Relaxed surfaces of Ce2ZnZr5N10 (Cm)

Miller indices refer to the conventional cell with roughly a = 10.8 Å, b = 3.3 Å, c = 14.6 Å, beta = 116.0°. A slab's termination, or an adsorbate's site, needn't be the most stable one. Unless it was free, the lattice is the bulk crystal's, which may come from another functional.

A (001) slab (2 Ce, 10 N, 1 Zn and 5 Zr atoms), relaxed in r2SCAN with the first 8 atoms held:
18
Lattice="3.2625 0 0 -1.6312 5.4052 0 0 0 27.3794" pbc="T T F"
Zn 1.631 2.745 11.244
N 0 1.384 11.813
Zr 0 5.353 12.355
N 1.631 3.913 12.815
Ce 0 2.517 14.192
N 1.631 0.96 14.287
N 1.631 3.89 15.707
Zr 0 5.289 16.188
N 1.631 4.973 7.933
Zr 0 3.849 8.503
N 1.631 2.329 9.222
Zr 0 0.839 9.572
N 0 4.925 10.237
N 0 1.32 17.039
Zr 1.631 2.801 17.624
N 0 4.257 18.204
Ce 0 0.322 19.306
N 1.631 1.684 19.498

A (010) slab (14 Ce, 70 N, 7 Zn and 35 Zr atoms), relaxed in r2SCAN:
126
Lattice="10.8105 0 0 4.5042 13.1751 0 0 0 25.3675" pbc="T T F"
N 4.448 9.318 7.086
N 12.168 3.995 7.493
N 7.566 1.649 7.603
Ce 8.453 3.42 7.622
Ce 6.582 9.053 7.694
N 4.869 13.062 7.659
Zn 3.885 0.848 7.864
Zr 11.478 2.061 7.911
N 4.599 5.685 7.926
Zr 3.991 11.27 7.925
N 7.413 7.09 8.029
Zr 3.76 7.454 7.998
N 10.604 7.803 8.015
N 10.809 10.851 7.985
Zr 11.734 12.654 7.978
N 4.58 2.535 8.074
Zr 11.448 5.938 8.078
N 7.846 12.256 8.056
Ce 3.252 3.992 8.961
N 7.248 4.016 9.221
N 2.015 1.698 9.309
N 10.033 2.589 9.309
Zr 6.113 5.977 9.333
N 12.969 6.77 9.322
Ce 11.698 9.223 9.309
Zr 9.176 11.294 9.272
N 5.949 0.01 9.383
Zr 6.092 2.161 9.427
Zr 8.99 7.408 9.378
N 8.059 9.43 9.393
N 13.207 12.031 9.353
Zr 6.276 12.689 9.365
N 5.093 7.934 9.502
N 5.193 10.823 9.461
N 10.147 5.485 9.552
Zn 9.395 0.799 9.851
Ce 8.794 4.044 10.989
N 1.87 4.142 10.998
Ce 6.517 9.306 11.021
N 13.464 9.364 10.975
N 0.25 0.086 11.066
N 7.749 1.56 11.083
Zr 0.875 2.293 11.089
N 4.828 2.566 11.112
N 4.798 5.525 11.107
Zr 11.577 6.002 11.135
N 7.647 6.778 11.085
Zr 3.703 7.398 11.121
N 10.557 7.979 11.086
N 10.511 10.789 11.096
Zr 14.499 11.206 11.094
N 7.688 12.209 11.094
Zr 11.58 12.605 11.117
Zn 3.738 0.983 11.218
N 5.802 0.005 12.684
Zn 9.073 1.16 12.684
N 2.212 1.683 12.684
Zr 6.309 2.184 12.684
N 10.22 2.772 12.684
Ce 3.464 4.058 12.684
N 7.313 4.096 12.684
N 10.199 5.545 12.684
Zr 6.208 5.998 12.684
N 13.051 6.757 12.684
Zr 9.074 7.454 12.684
N 5.085 7.946 12.684
Ce 11.859 9.332 12.684
N 8.021 9.416 12.684
N 5.094 10.783 12.684
Zr 9.084 11.325 12.684
N 13.091 11.94 12.684
Zr 6.057 12.713 12.684
Zn 3.738 0.983 14.149
Zr 11.577 6.002 14.232
Zr 3.703 7.398 14.247
N 0.25 0.086 14.301
N 7.749 1.56 14.284
Zr 0.875 2.293 14.278
N 4.828 2.566 14.256
N 4.798 5.525 14.26
N 7.647 6.778 14.283
N 10.557 7.979 14.281
Ce 6.517 9.306 14.347
N 10.511 10.789 14.271
Zr 14.499 11.206 14.273
N 7.688 12.209 14.273
Zr 11.58 12.605 14.251
Ce 8.794 4.044 14.378
N 1.87 4.142 14.369
N 13.464 9.364 14.393
Zn 9.395 0.799 15.517
N 10.147 5.485 15.816
Zr 6.092 2.161 15.94
N 5.093 7.934 15.865
N 5.193 10.823 15.907
N 5.949 0.01 15.984
Zr 6.113 5.977 16.035
N 12.969 6.77 16.046
Zr 8.99 7.408 15.989
N 8.059 9.43 15.974
N 13.207 12.031 16.015
Zr 6.276 12.689 16.002
N 2.015 1.698 16.058
N 10.033 2.589 16.058
N 7.248 4.016 16.146
Ce 11.698 9.223 16.059
Zr 9.176 11.294 16.095
Ce 3.252 3.992 16.406
N 4.58 2.535 17.293
Zr 11.448 5.938 17.289
N 7.413 7.09 17.338
N 7.846 12.256 17.312
N 4.599 5.685 17.442
Zr 3.76 7.454 17.37
N 10.604 7.803 17.352
N 10.809 10.851 17.383
Zr 3.991 11.27 17.442
Zr 11.734 12.654 17.39
Zn 3.885 0.848 17.503
Zr 11.478 2.061 17.457
Ce 8.453 3.42 17.745
Ce 6.582 9.053 17.673
N 4.869 13.062 17.708
N 7.566 1.649 17.765
N 12.168 3.995 17.875
N 4.448 9.318 18.282

A (001) slab (2 Ce, 10 N, 1 Zn and 5 Zr atoms), relaxed in r2SCAN with the first 7 atoms held:
18
Lattice="3.2625 0 0 -1.6312 5.4052 0 0 0 27.3355" pbc="T T F"
Ce 1.631 1.097 11.568
N 0 2.673 11.673
N 1.631 5.153 13.048
Zr 0 3.75 13.594
N 1.631 2.376 14.393
Zr 0 0.803 14.922
N 0 4.943 15.451
N 0 4.92 7.929
Zr 0 0.67 8.406
N 1.631 2.228 9.178
Zr 0 3.637 9.597
N 1.631 5.175 10.261
Zn 1.631 2.863 16.39
N 0 1.383 17.103
Zr 0 5.367 17.602
N 1.631 3.897 18.092
Ce 0 2.421 19.214
N 1.631 1.068 19.457

A (11-1) slab (8 Ce, 40 N, 4 Zn and 20 Zr atoms), relaxed in r2SCAN with the first 28 atoms held:
72
Lattice="5.646 0 0 -1.3339 13.2392 0 0 0 27.9052" pbc="T T F"
Zr 2.647 11.662 11.721
Zr -0.13 2.469 11.786
N 5.123 0.305 11.881
N 0.839 4.42 11.887
Zr 2.588 7.778 12.086
N 3.644 5.916 12.591
Zn 2.548 1.442 12.7
Ce -0.364 9.724 12.711
N 0.861 12.572 12.801
N 3.666 3.039 12.881
N 0.73 7.259 13.286
N 3.52 11.313 13.732
N 0.774 2.124 13.807
Ce 1.859 4.524 13.899
Zr -1.116 13.208 13.851
N 3.503 8.481 14.006
Zr 4.512 6.588 14.499
N 0.674 10.027 14.708
Zr 1.704 11.969 14.829
Zr 4.574 2.776 14.895
N 4.181 0.612 14.989
N -0.104 4.727 14.996
Zr 1.645 8.085 15.194
N 2.702 6.223 15.699
Zn 1.605 1.749 15.808
Ce 4.34 10.031 15.819
N -0.082 12.879 15.91
N 2.723 3.346 15.989
N -0.196 7.879 8.071
N 1.56 4.093 8.547
N 2.698 9.512 8.456
N 0.183 0.097 8.647
Zr 0.577 6 8.564
Zr 3.412 11.468 8.742
Zr 0.558 2.252 8.773
Zr 3.667 7.686 9.11
Ce 0.779 9.355 9.431
N 4.548 5.688 9.601
Zn 3.992 0.774 9.804
N 4.519 2.636 9.834
N 1.789 12.213 9.763
N 1.678 6.92 10.114
Ce 2.793 4.166 10.422
N 1.582 1.865 10.49
N 4.413 11.1 10.465
Zr -0.151 12.937 10.563
N 4.419 8.237 10.946
Zr -0.232 6.217 11.538
N 1.611 9.706 11.562
N -0.204 7.554 16.349
N 2.642 11.573 16.775
Zr 5.01 0.229 16.896
N -0.192 2.4 16.874
Ce 0.94 4.862 16.965
N 2.514 8.758 17.146
Zr 3.424 6.874 17.821
N -0.202 10.327 17.855
Zr 3.647 3.043 18.105
Zr 0.88 12.174 18.104
N 3.357 0.856 18.247
Zr 0.555 8.241 18.158
N 4.617 4.959 18.354
N 1.56 6.425 18.668
Zn 0.764 1.98 18.789
N 1.733 3.639 18.91
N -0.923 13.202 18.903
Ce 3.506 10.173 18.962
N 4.394 8.122 19.225
N 2.128 11.739 19.781
Zr 4.366 0.441 19.917
N 4.785 2.632 20.034
Ce 0.198 4.641 20.061

A (20-5) slab (8 Ce, 40 N, 4 Zn and 20 Zr atoms), relaxed in r2SCAN with the first 29 atoms held:
72
Lattice="3.2625 0 0 1.6312 24.554 0 0 0 27.2885" pbc="T T F"
N 3.262 2.128 11.757
Zn 1.631 10.051 12.008
Zr 1.631 0.69 12.102
Zr 1.631 15.325 12.101
N 1.631 23.594 12.218
Ce 1.631 4.099 12.298
Zr 3.262 12.537 12.3
Ce 3.262 18.65 12.388
Zr 3.262 7.253 12.47
Zr 3.262 22.032 12.46
N 1.631 20.536 12.806
N 1.631 17.264 13.145
N 3.262 14.433 13.315
N 1.631 11.494 13.591
N 1.631 6.332 13.698
N 3.262 8.76 14.074
N 3.262 3.661 14.209
N 1.631 0.802 14.283
N 3.262 22.121 14.657
Zn 3.262 5.49 14.909
Zr 3.262 10.764 15.002
Zr 1.631 20.683 15.002
N 3.262 19.033 15.118
Zr 1.631 7.976 15.2
Ce 1.631 24.092 15.199
Ce 1.631 14.089 15.288
Zr 1.631 2.692 15.37
Zr 1.631 17.47 15.36
N 3.262 15.974 15.706
N 1.631 21.158 8.34
N 3.262 18.012 8.36
N 1.631 9.787 8.612
N 3.262 12.81 8.657
N 1.631 6.508 8.921
Zr 3.262 20.055 9.045
Zr 3.262 5.261 9.284
Zr 1.631 17.291 9.35
N 1.631 3.513 9.4
Ce 3.262 8.619 9.373
Zr 1.631 11.742 9.391
Ce 1.631 22.995 9.502
Zr 3.262 2.064 9.692
Zn 3.262 14.321 9.739
N 1.631 0.524 9.809
N 3.262 21.837 10.4
N 1.631 18.925 10.553
N 3.262 16.032 10.688
N 3.262 10.868 10.893
N 1.631 13.376 11.16
N 3.262 5.327 11.381
N 1.631 8.182 11.355
N 3.262 12.74 16.111
N 1.631 9.934 16.19
N 3.262 6.938 16.457
N 3.262 1.746 16.662
N 1.631 4.163 17.002
N 1.631 20.747 17.127
N 3.262 23.575 17.215
Zn 1.631 0.867 17.614
N 1.631 17.611 17.716
Zr 3.262 16.04 17.764
N 1.631 14.609 18.026
Ce 3.262 19.529 18.031
Zr 3.262 3.612 18.095
Zr 1.631 6.348 18.084
Ce 3.262 9.577 18.17
Zr 3.262 12.857 18.195
Zr 1.631 22.386 18.343
N 1.631 11.63 18.636
N 1.631 8.321 18.78
N 3.262 5.369 19.004
N 3.262 21.367 19.202
